Relaxed surfaces of Dy3O4F (R-3m)

Miller indices refer to the conventional cell with roughly a = 3.7 Å, c = 53.4 Å. A slab's termination, or an adsorbate's site, needn't be the most stable one. Unless it was free, the lattice is the bulk crystal's, which may come from another functional.

A (0001) slab (6 Dy, 2 F and 8 O atoms), relaxed in r2SCAN:
16
Lattice="3.7021 0 0 -1.8511 3.2061 0 0 0 31.8433" pbc="T T F"
F 0 0 7.663
Dy 1.851 1.069 8.766
O 0 2.137 9.367
O 1.851 1.069 11.038
Dy 0 2.137 11.632
O 0 0 13.059
Dy 1.851 1.069 14.486
O 0 2.137 15.074
O 1.851 1.069 16.769
Dy 0 2.137 17.357
O 0 0 18.785
Dy 1.851 1.069 20.211
O 0 2.137 20.806
O 1.851 1.069 22.476
Dy 0 2.137 23.077
F 0 0 24.18
